Relaxed structures: R-3m CuCrO2(1-102) on F-43m LiAlSi(100)

2 cells of CuCrO2(1-102) on 2 of LiAlSi(100), with [1-10-1] along [001]; the film is strained by −0.5% and −0.9% in the plane and +0.9% along its normal. The learned potential PET-MAD placed the film on the substrate, for up to three pairs of terminations. DFT then relaxed up to 6 Å on each side of the interface, with the rest of the substrate held and the rest of the film rigid, and the same atoms of each slab alone.

The interface (16 Al, 16 Cr, 16 Cu, 16 Li, 32 O and 16 Si atoms), relaxed in r2SCAN+rVV10:
112
Lattice="4.1781 4.1781 0 -4.1781 4.1781 0 0 0 56" pbc="T T F"
Li -2.073 4.333 6.824
Al 2.087 5.157 7.027
Si 0.026 2.069 7.459
Si -0.021 6.25 7.464
Li 2.092 2.113 8.926
Al 0.003 0.024 9.013
Al -0.002 4.197 9.012
Li -2.09 2.194 9.218
Si 2.089 4.144 10.535
Si -2.089 4.223 10.553
Li 0 0 11.996
Al -2.089 2.089 11.996
Al 2.089 2.089 11.996
Li 0 4.178 11.996
Si 0 2.089 13.473
Si 0 6.267 13.473
Al 0 0 14.95
Li -2.089 2.089 14.95
Li 2.089 2.089 14.95
Al 0 4.178 14.95
Si -2.089 4.178 16.428
Si 2.089 4.178 16.428
Li 0 0 17.905
Al -2.089 2.089 17.905
Al 2.089 2.089 17.905
Li 0 4.178 17.905
Si 0 2.089 19.382
Si 0 6.267 19.382
Al 0 0 20.859
Li -2.089 2.089 20.859
Li 2.089 2.089 20.859
Al 0 4.178 20.859
Si -2.089 4.178 22.336
Si 2.089 4.178 22.336
Li 0 0 23.814
Al -2.089 2.089 23.814
Al 2.089 2.089 23.814
Li 0 4.178 23.814
Si -0.017 2.097 25.283
Si 0.011 6.269 25.288
Li 2.057 2.088 26.642
Al -0.034 4.195 26.819
Al 4.157 4.174 26.805
Li 2.098 6.21 26.812
Si -2.191 4.038 28.258
Si 2.172 4.241 28.394
Al -1.808 6.161 29.176
Li -0.101 3.491 29.435
O 0.292 4.283 31.044
O -1.744 6.336 30.953
Cr 2.2 4.103 31.362
Cr 0.149 6.149 31.521
Cu -2.963 5.101 31.608
Cu -0.913 3.111 31.76
O 2.032 5.97 32.005
O -0.08 8.063 31.975
O 1.859 3.714 33.342
O -0.254 5.804 33.413
Cu 0.62 2.475 33.901
Cu -1.499 4.565 33.926
Cr 1.648 5.591 33.911
Cr -0.447 7.703 33.898
O -0.633 1.238 34.444
O -2.729 3.316 34.446
O 1.273 5.234 35.825
O -0.82 7.329 35.818
Cu 0.032 4.001 36.35
Cr 3.164 5.046 36.351
Cu -2.057 6.09 36.35
Cr 1.075 7.135 36.351
O -1.187 2.74 36.876
O -3.276 4.829 36.876
O 2.784 4.705 38.276
O 0.695 6.794 38.276
Cr -1.57 2.4 38.803
Cu 1.565 3.444 38.803
Cr -3.659 4.489 38.803
Cu -0.524 5.533 38.803
O 0.345 2.184 39.329
O -1.744 4.273 39.329
O -1.95 2.06 40.729
O -4.04 4.149 40.729
Cr -0.037 1.844 41.256
Cr -2.126 3.933 41.256
Cu 1.009 4.977 41.255
Cu -1.08 7.066 41.255
O -0.211 3.716 41.781
O -2.3 5.806 41.781
O -0.418 1.504 43.181
O -2.507 3.593 43.181
Cr -0.594 3.377 43.708
Cu 2.542 4.421 43.708
Cr -2.683 5.466 43.708
Cu 0.453 6.51 43.708
O 1.322 3.16 44.234
O -0.767 5.249 44.234
O -0.923 3.027 45.632
O -3.012 5.116 45.632
Cu 2.01 5.962 46.132
Cu -0.08 8.051 46.132
Cr 0.953 2.811 46.183
Cr -1.136 4.9 46.183
O 0.767 4.713 46.646
O -1.322 6.802 46.646
O 0.657 2.517 48.164
O -1.432 4.606 48.164
Cu -0.623 1.235 48.581
Cu -2.712 3.324 48.581
Cr 0.569 4.51 48.563
Cr -1.52 6.599 48.563
O 2.319 4.17 49.175
O 0.23 6.259 49.175

The slab of F-43m LiAlSi(100) alone (16 Al, 16 Li and 16 Si atoms), relaxed in r2SCAN+rVV10:
48
Lattice="4.1781 4.1781 0 -4.1781 4.1781 0 0 0 35.84" pbc="T T F"
Li -2.073 4.333 6.841
Al 2.087 5.157 7.044
Si 0.026 2.069 7.476
Si -0.021 6.25 7.481
Li 2.092 2.113 8.943
Al 0.003 0.024 9.03
Al -0.002 4.197 9.029
Li -2.09 2.194 9.235
Si 2.089 4.144 10.552
Si -2.089 4.223 10.57
Li 0 0 12.013
Al -2.089 2.089 12.013
Al 2.089 2.089 12.013
Li 0 4.178 12.013
Si 0 2.089 13.49
Si 0 6.267 13.49
Al 0 0 14.968
Li -2.089 2.089 14.968
Li 2.089 2.089 14.968
Al 0 4.178 14.968
Si -2.089 4.178 16.445
Si 2.089 4.178 16.445
Li 0 0 17.922
Al -2.089 2.089 17.922
Al 2.089 2.089 17.922
Li 0 4.178 17.922
Si 0 2.089 19.399
Si 0 6.267 19.399
Al 0 0 20.876
Li -2.089 2.089 20.876
Li 2.089 2.089 20.876
Al 0 4.178 20.876
Si -2.089 4.178 22.353
Si 2.089 4.178 22.353
Li 0 0 23.831
Al -2.089 2.089 23.831
Al 2.089 2.089 23.831
Li 0 4.178 23.831
Si -0.037 2.089 25.31
Si 0.038 6.267 25.306
Li -2.008 6.268 26.616
Li -2.083 2.09 26.901
Al -4.157 4.188 26.866
Al 0.02 4.169 26.866
Si -2.099 4.159 28.424
Si 2.08 4.198 28.424
Al 0.96 2.09 28.868
Li 0.118 6.268 29.047

The strained slab of R-3m CuCrO2(1-102) alone (16 Cr, 16 Cu and 32 O atoms), relaxed in r2SCAN+rVV10:
64
Lattice="4.1781 4.1781 0 -4.1781 4.1781 0 0 0 32" pbc="T T F"
O 0.242 4.244 6.945
O -1.847 6.333 6.944
Cu -0.979 3.022 7.511
Cr 2.046 3.958 7.489
Cu -3.068 5.111 7.511
Cr -0.043 6.047 7.489
O 1.933 5.934 7.915
O -0.156 8.023 7.915
O 1.806 3.717 9.374
O -0.283 5.806 9.375
Cu 0.56 2.47 9.865
Cu -1.528 4.559 9.865
Cr 1.625 5.625 9.859
Cr -0.464 7.714 9.859
O -0.671 1.239 10.408
O -2.76 3.328 10.408
O 1.257 5.256 11.786
O -0.832 7.345 11.786
Cu 0.018 4.018 12.327
Cr 3.15 5.063 12.327
Cu -2.071 6.107 12.327
Cr 1.061 7.152 12.327
O -1.201 2.757 12.853
O -3.29 4.846 12.853
O 2.77 4.723 14.253
O 0.681 6.812 14.253
Cr -1.584 2.418 14.78
Cu 1.551 3.462 14.779
Cr -3.673 4.507 14.78
Cu -0.538 5.551 14.779
O 0.331 2.201 15.305
O -1.758 4.29 15.305
O -1.965 2.077 16.705
O -4.054 4.166 16.705
Cr -0.051 1.862 17.232
Cr -2.14 3.951 17.232
Cu 0.995 4.995 17.232
Cu -1.094 7.083 17.232
O -0.225 3.734 17.758
O -2.314 5.823 17.758
O -0.432 1.521 19.158
O -2.521 3.61 19.158
Cr -0.608 3.394 19.685
Cu 2.527 4.438 19.684
Cr -2.697 5.483 19.685
Cu 0.438 6.527 19.684
O 1.308 3.178 20.21
O -0.781 5.267 20.21
O -0.937 3.045 21.608
O -3.026 5.134 21.608
Cu 1.995 5.979 22.109
Cu -0.094 8.068 22.109
Cr 0.939 2.828 22.16
Cr -1.15 4.917 22.16
O 0.753 4.73 22.623
O -1.336 6.819 22.623
O 0.643 2.534 24.141
O -1.446 4.623 24.141
Cr 0.555 4.528 24.54
Cr -1.534 6.617 24.54
Cu -0.637 1.252 24.558
Cu -2.726 3.341 24.558
O 2.305 4.187 25.151
O 0.216 6.277 25.151

The interface (16 Al, 16 Cr, 16 Cu, 16 Li, 32 O and 16 Si atoms), relaxed in r2SCAN+rVV10:
112
Lattice="4.1781 4.1781 0 -4.1781 4.1781 0 0 0 57.6" pbc="T T F"
Si -0.01 6.267 7.023
Li -1.831 2.086 8.299
Li 1.826 2.086 8.317
Al 0 4.77 8.861
Al -0.001 7.763 8.856
Si -2.091 4.177 10.143
Si 2.089 4.178 10.142
Al -2.088 6.265 11.587
Al 2.087 6.267 11.587
Li -0.001 0.028 11.65
Li -0.001 4.151 11.652
Si 0 2.089 13.093
Si 0 6.267 13.093
Al 0 0 14.57
Li -2.089 2.089 14.57
Li 2.089 2.089 14.57
Al 0 4.178 14.57
Si -2.089 4.178 16.048
Si 2.089 4.178 16.048
Li 0 0 17.525
Al -2.089 2.089 17.525
Al 2.089 2.089 17.525
Li 0 4.178 17.525
Si 0 2.089 19.002
Si 0 6.267 19.002
Al 0 0 20.479
Li -2.089 2.089 20.479
Li 2.089 2.089 20.479
Al 0 4.178 20.479
Si -2.089 4.178 21.956
Si 2.089 4.178 21.956
Li 0 0 23.434
Al -2.089 2.089 23.434
Al 2.089 2.089 23.434
Li 0 4.178 23.434
Si 0 2.089 24.911
Si 0 6.267 24.911
Li -2.062 6.282 26.333
Li 2.054 6.251 26.33
Al 0 4.181 26.416
Al 4.161 4.178 26.42
Si -2.097 4.182 27.801
Si 2.063 4.181 27.941
Al 1.448 2.009 29.028
Al -1.467 2.183 29.025
Li 3.691 3.731 30.306
Li 0.771 4.604 30.519
Si -0.004 2.157 30.907
O -0.747 7.209 32.097
O 1.257 5.111 32.251
Cu -2.093 5.999 32.694
Cr 3.172 4.889 32.759
Cu 0.047 3.809 32.86
Cr 1.015 6.918 32.882
O -1.259 2.592 33.428
O -3.279 4.679 33.366
O 2.756 4.482 34.713
O 0.643 6.581 34.739
Cr -1.628 2.194 35.288
Cu 1.508 3.257 35.252
Cr -3.711 4.309 35.261
Cu -0.59 5.327 35.253
O 0.269 2.018 35.806
O -1.821 4.095 35.812
O 2.178 6.016 37.203
O 0.09 8.108 37.182
Cr -0.106 1.649 37.721
Cr -2.195 3.737 37.721
Cu 0.941 4.781 37.721
Cu -1.149 6.871 37.721
O -0.279 3.521 38.247
O -2.368 5.61 38.247
O -0.486 1.308 39.647
O -2.575 3.397 39.647
Cr -0.662 3.181 40.173
Cu 2.473 4.225 40.173
Cr -2.751 5.27 40.173
Cu 0.384 6.314 40.173
O 1.254 2.965 40.699
O -0.836 5.053 40.699
O -1.042 2.841 42.099
O -3.131 4.93 42.099
Cr 0.871 2.625 42.626
Cr -1.218 4.714 42.626
Cu 1.917 5.758 42.626
Cu -0.172 7.847 42.626
O 0.697 4.497 43.152
O -1.392 6.586 43.152
O 0.49 2.284 44.552
O -1.599 4.373 44.552
Cu -0.728 1.024 45.078
Cu -2.817 3.112 45.078
Cr 0.315 4.158 45.079
Cr -1.774 6.247 45.079
O 2.23 3.941 45.604
O 0.141 6.03 45.604
O -0.015 3.808 47.002
O -2.104 5.897 47.002
Cu -1.26 2.565 47.503
Cu -3.35 4.654 47.503
Cr 1.861 3.592 47.554
Cr -0.228 5.681 47.554
O 1.675 5.494 48.017
O -0.414 7.583 48.017
O 1.565 3.298 49.535
O -0.524 5.387 49.535
Cr 1.477 5.291 49.934
Cr -0.612 7.38 49.934
Cu 0.285 2.015 49.952
Cu -1.803 4.104 49.952
O 3.227 4.951 50.546
O 1.138 7.04 50.546

The slab of F-43m LiAlSi(100) alone (16 Al, 16 Li and 16 Si atoms), relaxed in r2SCAN+rVV10:
48
Lattice="4.1781 4.1781 0 -4.1781 4.1781 0 0 0 38.4" pbc="T T F"
Si -0.01 6.267 7.217
Li -1.831 2.086 8.493
Li 1.826 2.086 8.511
Al -0.001 7.763 9.05
Al 0 4.77 9.055
Si -2.091 4.177 10.337
Si 2.089 4.178 10.336
Li -0.001 0.028 11.844
Li -0.001 4.151 11.845
Al -2.088 6.265 11.781
Al 2.087 6.267 11.781
Si 0 2.089 13.287
Si 0 6.267 13.287
Al 0 0 14.764
Li -2.089 2.089 14.764
Li 2.089 2.089 14.764
Al 0 4.178 14.764
Si -2.089 4.178 16.241
Si 2.089 4.178 16.241
Li 0 0 17.719
Al -2.089 2.089 17.719
Al 2.089 2.089 17.719
Li 0 4.178 17.719
Si 0 2.089 19.196
Si 0 6.267 19.196
Al 0 0 20.673
Li -2.089 2.089 20.673
Li 2.089 2.089 20.673
Al 0 4.178 20.673
Si -2.089 4.178 22.15
Si 2.089 4.178 22.15
Li 0 0 23.628
Al -2.089 2.089 23.628
Al 2.089 2.089 23.628
Li 0 4.178 23.628
Si 0 2.089 25.105
Si 0 6.267 25.105
Li 2.121 2.136 26.546
Li 2.059 6.273 26.547
Al -0.002 0.003 26.614
Al 0.016 4.181 26.593
Si -2.05 4.217 28.017
Si 2.05 4.221 28.15
Al 1.469 2.051 29.301
Al -1.421 2.193 29.301
Li 0.121 7.957 29.647
Li 1.687 4.225 31.124
Si -0.004 1.766 31.163
